Relaxed structures from a DFT study of SiCl adsorbed on Sc/Si-terminated ScSi(010) (axes c < a < b)

They can include metastable forms and reference structures, such as a clean host or a free molecule. Learned potentials proposed many of the starting structures, and made any amorphous part.

A slab (ClSc32Si33), relaxed in rev-vdW-DF2 with the first 32 atoms held:
66
Lattice="10.8048 0 0 -0.896 10.7675 0 0 0 25" pbc="T T F"
Sc 0.619 0.673 6
Sc 6.022 0.673 6
Sc 3.096 3.365 6
Sc 8.499 3.365 6
Sc 0.171 6.057 6
Sc 5.574 6.057 6
Sc 2.648 8.749 6
Sc 8.051 8.749 6
Si 3.321 0.673 6.562
Si 8.723 0.673 6.562
Si 0.395 3.365 6.562
Si 5.798 3.365 6.562
Si 2.873 6.057 6.562
Si 8.275 6.057 6.562
Si -0.053 8.749 6.562
Si 5.35 8.749 6.562
Si 4.559 2.019 8.182
Si 9.961 2.019 8.182
Si 1.634 4.711 8.182
Si 7.036 4.711 8.182
Si 4.111 7.403 8.182
Si 9.514 7.403 8.182
Si 1.186 10.095 8.182
Si 6.588 10.095 8.182
Sc 1.858 2.019 8.744
Sc 7.26 2.019 8.744
Sc 4.335 4.711 8.744
Sc 9.738 4.711 8.744
Sc 1.41 7.403 8.744
Sc 6.812 7.403 8.744
Sc 3.887 10.095 8.744
Sc 9.289 10.095 8.744
Sc 4.551 2.003 10.935
Sc 9.928 2.016 10.939
Sc 1.619 4.701 10.934
Sc 7.053 4.71 10.93
Sc 4.108 7.419 10.93
Sc 1.186 10.061 10.939
Sc 9.547 7.398 10.957
Sc 6.581 10.128 10.957
Si 1.838 1.997 11.445
Si 6.854 7.449 11.417
Si 7.229 2.038 11.537
Si 4.311 4.685 11.494
Si 9.741 4.708 11.537
Si 1.432 7.373 11.536
Si 3.884 10.098 11.537
Si 9.283 10.087 11.501
Si 5.612 6.099 12.9
Si 0.611 0.664 13.141
Si 3.045 3.309 13.051
Si 6 0.729 13.207
Si 8.47 3.359 13.175
Si 0.229 6.039 13.207
Si 2.645 8.719 13.174
Si 8.052 8.749 13.157
Sc 3.292 0.671 13.586
Sc 8.719 0.662 13.595
Sc 0.396 3.336 13.586
Sc 8.248 6.045 13.649
Sc -0.062 8.744 13.595
Sc 5.34 8.72 13.65
Sc 5.718 3.541 13.781
Sc 3.052 5.992 13.779
Si 6.061 6.581 15.149
Cl 4.187 4.557 15.78
